Relaxed crystal structures

CrAgAl2 (P4/mmm), relaxed in r2SCAN:
{"group": "P4/mmm", "cell": {"a": 2.781, "c": 8.942}, "sites": [["Cr", "1a", 0, 0, 0], ["Ag", "1d", 0.5, 0.5, 0.5], ["Al", "2h", 0.5, 0.5, 0.2065]]}

CrAgAl2 (P4/mmm), relaxed in r2SCAN:
{"group": "P4/mmm", "cell": {"a": 2.929, "c": 7.034}, "sites": [["Cr", "1a", 0, 0, 0], ["Ag", "1b", 0, 0, 0.5], ["Al", "2h", 0.5, 0.5, 0.2256]]}

CrAgAl2 (Fm-3m), relaxed in r2SCAN:
{"group": "Fm-3m", "cell": {"a": 6.302}, "sites": [["Cr", "4a", 0, 0, 0], ["Ag", "4b", 0.5, 0.5, 0.5], ["Al", "8c", 0.25, 0.25, 0.25]]}

CrAgAl2 (P4/nmm), relaxed in r2SCAN:
{"group": "P4/nmm", "origin": 2, "cell": {"a": 3.041, "c": 12.789}, "sites": [["Ag", "2c", 0.25, 0.25, 0.0766], ["Al", "2c", 0.75, 0.75, 0.2077], ["Cr", "2c", 0.25, 0.25, 0.3232], ["Al", "2c", 0.75, 0.75, 0.4351]]}

CrAgAl2 (P4/mmm), relaxed in r2SCAN:
{"group": "P4/mmm", "cell": {"a": 2.989, "c": 13.765}, "sites": [["Al", "1c", 0.5, 0.5, 0], ["Cr", "2g", 0, 0, 0.1162], ["Al", "2h", 0.5, 0.5, 0.235], ["Ag", "2g", 0, 0, 0.3691], ["Al", "1d", 0.5, 0.5, 0.5]]}

CrAgAl2 (P4/nmm), relaxed in r2SCAN:
{"group": "P4/nmm", "origin": 2, "cell": {"a": 3.903, "c": 8.263}, "sites": [["Ag", "2a", 0.75, 0.25, 0], ["Al", "2b", 0.75, 0.25, 0.5], ["Cr", "2c", 0.25, 0.25, 0.2659], ["Al", "2c", 0.75, 0.75, 0.2464]]}

CrAgAl2 (P4mm), relaxed in r2SCAN:
{"group": "P4mm", "cell": {"a": 3.969, "c": 70.712}, "sites": [["Al", "2c", 0.5, 0, 0], ["Al", "2c", 0.5, 0, 0.0505], ["Al", "2c", 0.5, 0, 0.1007], ["Al", "2c", 0.5, 0, 0.1507], ["Al", "2c", 0.5, 0, 0.2008], ["Al", "2c", 0.5, 0, 0.2524], ["Al", "2c", 0.5, 0, 0.3084], ["Al", "2c", 0.5, 0, 0.3645], ["Al", "2c", 0.5, 0, 0.4206], ["Al", "2c", 0.5, 0, 0.4767], ["Al", "2c", 0.5, 0, 0.5327], ["Al", "2c", 0.5, 0, 0.5887], ["Al", "2c", 0.5, 0, 0.6449], ["Al", "2c", 0.5, 0, 0.6998], ["Cr", "1a", 0, 0, 0.0259], ["Cr", "1b", 0.5, 0.5, 0.0258], ["Cr", "1a", 0, 0, 0.0757], ["Cr", "1b", 0.5, 0.5, 0.0757], ["Cr", "1a", 0, 0, 0.1257], ["Cr", "1b", 0.5, 0.5, 0.1257], ["Cr", "1a", 0, 0, 0.1756], ["Cr", "1b", 0.5, 0.5, 0.1758], ["Cr", "1a", 0, 0, 0.2261], ["Cr", "1b", 0.5, 0.5, 0.2254], ["Cr", "1a", 0, 0, 0.2804], ["Al", "1b", 0.5, 0.5, 0.2804], ["Al", "1a", 0, 0, 0.3365], ["Cr", "1b", 0.5, 0.5, 0.3365], ["Cr", "1a", 0, 0, 0.3925], ["Al", "1b", 0.5, 0.5, 0.3926], ["Al", "1a", 0, 0, 0.4486], ["Cr", "1b", 0.5, 0.5, 0.4486], ["Cr", "1a", 0, 0, 0.5047], ["Al", "1b", 0.5, 0.5, 0.5047], ["Al", "1a", 0, 0, 0.5607], ["Cr", "1b", 0.5, 0.5, 0.5608], ["Cr", "1a", 0, 0, 0.6169], ["Al", "1b", 0.5, 0.5, 0.6166], ["Al", "1a", 0, 0, 0.6724], ["Cr", "1b", 0.5, 0.5, 0.673], ["Ag", "1a", 0, 0, 0.7277], ["Ag", "1b", 0.5, 0.5, 0.7279], ["Ag", "2c", 0.5, 0, 0.7588], ["Ag", "1a", 0, 0, 0.789], ["Ag", "1b", 0.5, 0.5, 0.7892], ["Ag", "2c", 0.5, 0, 0.8195], ["Ag", "1a", 0, 0, 0.8498], ["Ag", "1b", 0.5, 0.5, 0.8499], ["Ag", "2c", 0.5, 0, 0.8802], ["Ag", "1a", 0, 0, 0.9105], ["Ag", "1b", 0.5, 0.5, 0.9106], ["Ag", "2c", 0.5, 0, 0.9408], ["Ag", "1a", 0, 0, 0.9718], ["Ag", "1b", 0.5, 0.5, 0.9718]]}

CrAgAl2 (Pmma), relaxed in r2SCAN:
{"group": "Pmma", "cell": {"a": 4.524, "b": 2.948, "c": 93.001}, "sites": [["Cr", "2e", 0.25, 0, 0.0121], ["Al", "2f", 0.75, 0.5, 0.0117], ["Cr", "2e", 0.75, 0, 0.0355], ["Al", "2f", 0.25, 0.5, 0.0359], ["Cr", "2e", 0.25, 0, 0.0599], ["Al", "2f", 0.75, 0.5, 0.0592], ["Cr", "2e", 0.75, 0, 0.0829], ["Al", "2f", 0.25, 0.5, 0.0837], ["Cr", "2e", 0.25, 0, 0.1077], ["Al", "2f", 0.75, 0.5, 0.1067], ["Cr", "2e", 0.75, 0, 0.1302], ["Al", "2f", 0.25, 0.5, 0.1316], ["Cr", "2e", 0.25, 0, 0.1558], ["Al", "2f", 0.75, 0.5, 0.1539], ["Cr", "2e", 0.75, 0, 0.1773], ["Al", "2f", 0.25, 0.5, 0.1799], ["Cr", "2e", 0.25, 0, 0.2045], ["Al", "2f", 0.75, 0.5, 0.201], ["Cr", "2e", 0.75, 0, 0.224], ["Al", "2f", 0.25, 0.5, 0.2296], ["Al", "2e", 0.25, 0, 0.2565], ["Al", "2f", 0.75, 0.5, 0.248], ["Ag", "2f", 0.25, 0.5, 0.2838], ["Ag", "2e", 0.75, 0, 0.273], ["Al", "2e", 0.25, 0, 0.3092], ["Al", "2f", 0.75, 0.5, 0.2996], ["Ag", "2f", 0.25, 0.5, 0.3359], ["Ag", "2e", 0.75, 0, 0.325], ["Al", "2e", 0.25, 0, 0.3612], ["Al", "2f", 0.75, 0.5, 0.3516], ["Ag", "2f", 0.25, 0.5, 0.3878], ["Ag", "2e", 0.75, 0, 0.3769], ["Al", "2e", 0.25, 0, 0.4131], ["Al", "2f", 0.75, 0.5, 0.4035], ["Ag", "2f", 0.25, 0.5, 0.4396], ["Ag", "2e", 0.75, 0, 0.4288], ["Al", "2e", 0.25, 0, 0.4652], ["Al", "2f", 0.75, 0.5, 0.4556], ["Ag", "2f", 0.25, 0.5, 0.491], ["Ag", "2e", 0.75, 0, 0.4806]]}

CrAl2 (Cmcm), relaxed in r2SCAN:
{"group": "Cmcm", "cell": {"a": 3.842, "b": 12.146, "c": 3.808}, "sites": [["Cr", "4c", 0, 0.084, 0.25], ["Al", "4c", 0, 0.4218, 0.25], ["Al", "4c", 0, 0.7492, 0.25]]}

CrAgAl2 (P4mm), relaxed in r2SCAN:
{"group": "P4mm", "cell": {"a": 3.984, "c": 77.994}, "sites": [["Al", "2c", 0.5, 0, 0], ["Al", "2c", 0.5, 0, 0.0456], ["Al", "2c", 0.5, 0, 0.0908], ["Al", "2c", 0.5, 0, 0.1359], ["Al", "2c", 0.5, 0, 0.181], ["Al", "2c", 0.5, 0, 0.2261], ["Al", "2c", 0.5, 0, 0.2727], ["Al", "2c", 0.5, 0, 0.3233], ["Al", "2c", 0.5, 0, 0.3741], ["Al", "2c", 0.5, 0, 0.4248], ["Al", "2c", 0.5, 0, 0.4756], ["Al", "2c", 0.5, 0, 0.5263], ["Al", "2c", 0.5, 0, 0.577], ["Al", "2c", 0.5, 0, 0.6278], ["Al", "2c", 0.5, 0, 0.6777], ["Cr", "1a", 0, 0, 0.0234], ["Cr", "1b", 0.5, 0.5, 0.0233], ["Cr", "1a", 0, 0, 0.0683], ["Cr", "1b", 0.5, 0.5, 0.0683], ["Cr", "1a", 0, 0, 0.1134], ["Cr", "1b", 0.5, 0.5, 0.1134], ["Cr", "1a", 0, 0, 0.1585], ["Cr", "1b", 0.5, 0.5, 0.1584], ["Cr", "1a", 0, 0, 0.2034], ["Cr", "1b", 0.5, 0.5, 0.2036], ["Cr", "1a", 0, 0, 0.2489], ["Cr", "1b", 0.5, 0.5, 0.2483], ["Cr", "1a", 0, 0, 0.2979], ["Al", "1b", 0.5, 0.5, 0.298], ["Al", "1a", 0, 0, 0.3488], ["Cr", "1b", 0.5, 0.5, 0.3487], ["Cr", "1a", 0, 0, 0.3994], ["Al", "1b", 0.5, 0.5, 0.3995], ["Al", "1a", 0, 0, 0.4502], ["Cr", "1b", 0.5, 0.5, 0.4502], ["Cr", "1a", 0, 0, 0.501], ["Al", "1b", 0.5, 0.5, 0.5009], ["Al", "1a", 0, 0, 0.5516], ["Cr", "1b", 0.5, 0.5, 0.5517], ["Cr", "1a", 0, 0, 0.6025], ["Al", "1b", 0.5, 0.5, 0.6023], ["Al", "1a", 0, 0, 0.6528], ["Cr", "1b", 0.5, 0.5, 0.6533], ["Ag", "1a", 0, 0, 0.7026], ["Ag", "1b", 0.5, 0.5, 0.7032], ["Ag", "2c", 0.5, 0, 0.7311], ["Al", "1a", 0, 0, 0.7572], ["Ag", "1b", 0.5, 0.5, 0.7576], ["Ag", "2c", 0.5, 0, 0.784], ["Ag", "1a", 0, 0, 0.8116], ["Ag", "1b", 0.5, 0.5, 0.8114], ["Ag", "2c", 0.5, 0, 0.8388], ["Ag", "1a", 0, 0, 0.8663], ["Ag", "1b", 0.5, 0.5, 0.866], ["Ag", "2c", 0.5, 0, 0.8937], ["Ag", "1a", 0, 0, 0.9202], ["Al", "1b", 0.5, 0.5, 0.9202], ["Ag", "2c", 0.5, 0, 0.9465], ["Ag", "1a", 0, 0, 0.9744], ["Ag", "1b", 0.5, 0.5, 0.9748]]}

CrAgAl2 (P4mm), relaxed in r2SCAN:
{"group": "P4mm", "cell": {"a": 3.935, "c": 79.497}, "sites": [["Al", "1a", 0, 0, -0.0001], ["Al", "1b", 0.5, 0.5, 0], ["Cr", "2c", 0.5, 0, 0.0222], ["Cr", "1a", 0, 0, 0.0412], ["Cr", "1b", 0.5, 0.5, 0.0409], ["Cr", "2c", 0.5, 0, 0.0605], ["Cr", "1a", 0, 0, 0.0802], ["Cr", "1b", 0.5, 0.5, 0.079], ["Al", "2c", 0.5, 0, 0.1024], ["Al", "2c", 0.5, 0, 0.1525], ["Al", "2c", 0.5, 0, 0.2026], ["Al", "2c", 0.5, 0, 0.2527], ["Al", "2c", 0.5, 0, 0.3027], ["Al", "2c", 0.5, 0, 0.3528], ["Al", "2c", 0.5, 0, 0.4028], ["Al", "2c", 0.5, 0, 0.4529], ["Al", "2c", 0.5, 0, 0.503], ["Al", "2c", 0.5, 0, 0.553], ["Al", "2c", 0.5, 0, 0.603], ["Al", "2c", 0.5, 0, 0.6532], ["Al", "2c", 0.5, 0, 0.7022], ["Cr", "1a", 0, 0, 0.1274], ["Al", "1b", 0.5, 0.5, 0.1275], ["Al", "1a", 0, 0, 0.1776], ["Cr", "1b", 0.5, 0.5, 0.1775], ["Cr", "1a", 0, 0, 0.2276], ["Al", "1b", 0.5, 0.5, 0.2277], ["Al", "1a", 0, 0, 0.2777], ["Cr", "1b", 0.5, 0.5, 0.2777], ["Cr", "1a", 0, 0, 0.3277], ["Al", "1b", 0.5, 0.5, 0.3277], ["Al", "1a", 0, 0, 0.3778], ["Cr", "1b", 0.5, 0.5, 0.3778], ["Cr", "1a", 0, 0, 0.4279], ["Al", "1b", 0.5, 0.5, 0.4279], ["Al", "1a", 0, 0, 0.4779], ["Cr", "1b", 0.5, 0.5, 0.478], ["Cr", "1a", 0, 0, 0.528], ["Al", "1b", 0.5, 0.5, 0.528], ["Al", "1a", 0, 0, 0.578], ["Cr", "1b", 0.5, 0.5, 0.5781], ["Cr", "1a", 0, 0, 0.6282], ["Al", "1b", 0.5, 0.5, 0.628], ["Al", "1a", 0, 0, 0.6778], ["Cr", "1b", 0.5, 0.5, 0.6782], ["Ag", "1a", 0, 0, 0.7272], ["Ag", "1b", 0.5, 0.5, 0.7277], ["Ag", "2c", 0.5, 0, 0.7553], ["Ag", "1a", 0, 0, 0.7825], ["Ag", "1b", 0.5, 0.5, 0.7827], ["Ag", "2c", 0.5, 0, 0.81], ["Ag", "1a", 0, 0, 0.8373], ["Ag", "1b", 0.5, 0.5, 0.8373], ["Ag", "2c", 0.5, 0, 0.8646], ["Ag", "1a", 0, 0, 0.892], ["Ag", "1b", 0.5, 0.5, 0.892], ["Ag", "2c", 0.5, 0, 0.9194], ["Ag", "1a", 0, 0, 0.9467], ["Ag", "1b", 0.5, 0.5, 0.9466], ["Ag", "2c", 0.5, 0, 0.9743]]}

CrAgAl2 (Pmm2), relaxed in r2SCAN:
{"group": "Pmm2", "cell": {"a": 3.985, "b": 8.121, "c": 38.181}, "sites": [["Al", "1c", 0.5, 0, 0], ["Al", "1d", 0.5, 0.5, 0], ["Al", "2g", 0, 0.2498, 0], ["Cr", "1a", 0, 0, 0.0472], ["Cr", "1b", 0, 0.5, 0.0472], ["Cr", "2h", 0.5, 0.25, 0.0471], ["Al", "1c", 0.5, 0, 0.0919], ["Al", "1d", 0.5, 0.5, 0.092], ["Al", "2g", 0, 0.25, 0.0919], ["Cr", "1a", 0, 0, 0.1373], ["Cr", "1b", 0, 0.5, 0.1372], ["Cr", "2h", 0.5, 0.2494, 0.1375], ["Al", "1c", 0.5, 0, 0.1838], ["Al", "1d", 0.5, 0.5, 0.1827], ["Al", "2g", 0, 0.2492, 0.1832], ["Cr", "1a", 0, 0, 0.2293], ["Cr", "1b", 0, 0.5, 0.2286], ["Cr", "2h", 0.5, 0.2546, 0.228], ["Al", "1c", 0.5, 0, 0.2767], ["Al", "1d", 0.5, 0.5, 0.2769], ["Al", "2g", 0, 0.2439, 0.2771], ["Cr", "1a", 0, 0, 0.3291], ["Al", "1b", 0, 0.5, 0.3302], ["Al", "2h", 0.5, 0.2464, 0.329], ["Al", "1c", 0.5, 0, 0.3789], ["Cr", "1d", 0.5, 0.5, 0.3785], ["Al", "2g", 0, 0.2476, 0.3787], ["Cr", "1a", 0, 0, 0.4283], ["Al", "1b", 0, 0.5, 0.4278], ["Al", "2h", 0.5, 0.2516, 0.4279], ["Al", "1c", 0.5, 0, 0.4771], ["Cr", "1d", 0.5, 0.5, 0.4769], ["Al", "2g", 0, 0.2489, 0.4771], ["Cr", "1a", 0, 0, 0.5259], ["Al", "1b", 0, 0.5, 0.5264], ["Al", "2h", 0.5, 0.2525, 0.5263], ["Al", "1c", 0.5, 0, 0.5754], ["Cr", "1d", 0.5, 0.5, 0.5756], ["Al", "2g", 0, 0.2467, 0.5754], ["Cr", "1a", 0, 0, 0.6252], ["Al", "1b", 0, 0.5, 0.624], ["Al", "2h", 0.5, 0.247, 0.6249], ["Al", "1c", 0.5, 0, 0.6741], ["Cr", "1d", 0.5, 0.5, 0.6706], ["Al", "2g", 0, 0.2539, 0.6744], ["Ag", "1a", 0, 0, 0.7244], ["Ag", "1b", 0, 0.5, 0.7257], ["Ag", "2h", 0.5, 0.2503, 0.7253], ["Ag", "1c", 0.5, 0, 0.781], ["Ag", "1d", 0.5, 0.5, 0.7814], ["Ag", "2g", 0, 0.2498, 0.7815], ["Ag", "1a", 0, 0, 0.8368], ["Ag", "1b", 0, 0.5, 0.837], ["Ag", "2h", 0.5, 0.2497, 0.8369], ["Ag", "1c", 0.5, 0, 0.8923], ["Ag", "1d", 0.5, 0.5, 0.8923], ["Ag", "2g", 0, 0.2502, 0.8923], ["Ag", "1a", 0, 0, 0.9489], ["Ag", "1b", 0, 0.5, 0.9488], ["Ag", "2h", 0.5, 0.2497, 0.9488]]}

CrAgAl2 (P4/mmm), relaxed in r2SCAN:
{"group": "P4/mmm", "cell": {"a": 3.033, "c": 129.935}, "sites": [["Al", "1a", 0, 0, 0], ["Cr", "2h", 0.5, 0.5, 0.0117], ["Al", "2g", 0, 0, 0.0233], ["Cr", "2h", 0.5, 0.5, 0.035], ["Al", "2g", 0, 0, 0.0466], ["Cr", "2h", 0.5, 0.5, 0.0583], ["Al", "2g", 0, 0, 0.0699], ["Cr", "2h", 0.5, 0.5, 0.0816], ["Al", "2g", 0, 0, 0.0935], ["Cr", "2h", 0.5, 0.5, 0.1052], ["Al", "2g", 0, 0, 0.1161], ["Al", "2h", 0.5, 0.5, 0.129], ["Cr", "2g", 0, 0, 0.1402], ["Al", "2h", 0.5, 0.5, 0.1514], ["Al", "2g", 0, 0, 0.1643], ["Cr", "2h", 0.5, 0.5, 0.1755], ["Al", "2g", 0, 0, 0.1866], ["Al", "2h", 0.5, 0.5, 0.1995], ["Cr", "2g", 0, 0, 0.2107], ["Al", "2h", 0.5, 0.5, 0.2219], ["Al", "2g", 0, 0, 0.2348], ["Cr", "2h", 0.5, 0.5, 0.246], ["Al", "2g", 0, 0, 0.2572], ["Al", "2h", 0.5, 0.5, 0.2701], ["Cr", "2g", 0, 0, 0.2811], ["Al", "2h", 0.5, 0.5, 0.2927], ["Ag", "2g", 0, 0, 0.3059], ["Ag", "2h", 0.5, 0.5, 0.3212], ["Al", "2g", 0, 0, 0.3343], ["Ag", "2h", 0.5, 0.5, 0.3474], ["Ag", "2g", 0, 0, 0.3626], ["Al", "2h", 0.5, 0.5, 0.3757], ["Ag", "2g", 0, 0, 0.3888], ["Ag", "2h", 0.5, 0.5, 0.4041], ["Al", "2g", 0, 0, 0.4171], ["Ag", "2h", 0.5, 0.5, 0.4302], ["Ag", "2g", 0, 0, 0.4455], ["Al", "2h", 0.5, 0.5, 0.4586], ["Ag", "2g", 0, 0, 0.4716], ["Ag", "2h", 0.5, 0.5, 0.4869], ["Al", "1b", 0, 0, 0.5]]}

CrAgAl2 (P4/mmm), relaxed in r2SCAN:
{"group": "P4/mmm", "cell": {"a": 3.008, "c": 136.997}, "sites": [["Al", "1a", 0, 0, 0], ["Cr", "2h", 0.5, 0.5, 0.0116], ["Al", "2g", 0, 0, 0.0231], ["Cr", "2h", 0.5, 0.5, 0.0347], ["Al", "2g", 0, 0, 0.0462], ["Cr", "2h", 0.5, 0.5, 0.0578], ["Al", "2g", 0, 0, 0.0694], ["Cr", "2h", 0.5, 0.5, 0.0809], ["Al", "2g", 0, 0, 0.0925], ["Cr", "2h", 0.5, 0.5, 0.104], ["Al", "2g", 0, 0, 0.1156], ["Cr", "2h", 0.5, 0.5, 0.1272], ["Al", "2g", 0, 0, 0.1387], ["Cr", "2h", 0.5, 0.5, 0.1503], ["Al", "2g", 0, 0, 0.1618], ["Cr", "2h", 0.5, 0.5, 0.1734], ["Al", "2g", 0, 0, 0.185], ["Cr", "2h", 0.5, 0.5, 0.1965], ["Al", "2g", 0, 0, 0.2081], ["Cr", "2h", 0.5, 0.5, 0.2194], ["Al", "2g", 0, 0, 0.2315], ["Ag", "2h", 0.5, 0.5, 0.244], ["Ag", "2g", 0, 0, 0.2587], ["Al", "2h", 0.5, 0.5, 0.2714], ["Ag", "2g", 0, 0, 0.2841], ["Ag", "2h", 0.5, 0.5, 0.2988], ["Al", "2g", 0, 0, 0.3114], ["Ag", "2h", 0.5, 0.5, 0.324], ["Ag", "2g", 0, 0, 0.3387], ["Al", "2h", 0.5, 0.5, 0.3513], ["Ag", "2g", 0, 0, 0.364], ["Ag", "2h", 0.5, 0.5, 0.3787], ["Al", "2g", 0, 0, 0.3913], ["Ag", "2h", 0.5, 0.5, 0.4038], ["Ag", "2g", 0, 0, 0.4186], ["Al", "2h", 0.5, 0.5, 0.4317], ["Al", "2g", 0, 0, 0.4453], ["Al", "2h", 0.5, 0.5, 0.4591], ["Al", "2g", 0, 0, 0.4728], ["Al", "2h", 0.5, 0.5, 0.4864], ["Al", "1b", 0, 0, 0.5]]}

CrAgAl2 (P4/nmm), relaxed in r2SCAN:
{"group": "P4/nmm", "origin": 2, "cell": {"a": 3.025, "c": 78.064}, "sites": [["Cr", "2c", 0.25, 0.25, 0.0296], ["Cr", "2c", 0.25, 0.25, 0.1059], ["Cr", "2c", 0.25, 0.25, 0.224], ["Cr", "2c", 0.25, 0.25, 0.5293], ["Cr", "2c", 0.25, 0.25, 0.8349], ["Cr", "2c", 0.25, 0.25, 0.9112], ["Ag", "2c", 0.25, 0.25, 0.2653], ["Ag", "2c", 0.25, 0.25, 0.3601], ["Ag", "2c", 0.25, 0.25, 0.4039], ["Ag", "2c", 0.25, 0.25, 0.5706], ["Ag", "2c", 0.25, 0.25, 0.6654], ["Ag", "2c", 0.25, 0.25, 0.7092], ["Al", "2c", 0.25, 0.25, 0.0699], ["Al", "2c", 0.25, 0.25, 0.1463], ["Al", "2c", 0.25, 0.25, 0.1838], ["Al", "2c", 0.25, 0.25, 0.3127], ["Al", "2c", 0.25, 0.25, 0.4513], ["Al", "2c", 0.25, 0.25, 0.4892], ["Al", "2c", 0.25, 0.25, 0.618], ["Al", "2c", 0.25, 0.25, 0.7567], ["Al", "2c", 0.25, 0.25, 0.7945], ["Al", "2c", 0.25, 0.25, 0.8753], ["Al", "2c", 0.25, 0.25, 0.9517], ["Al", "2c", 0.25, 0.25, 0.9891]]}
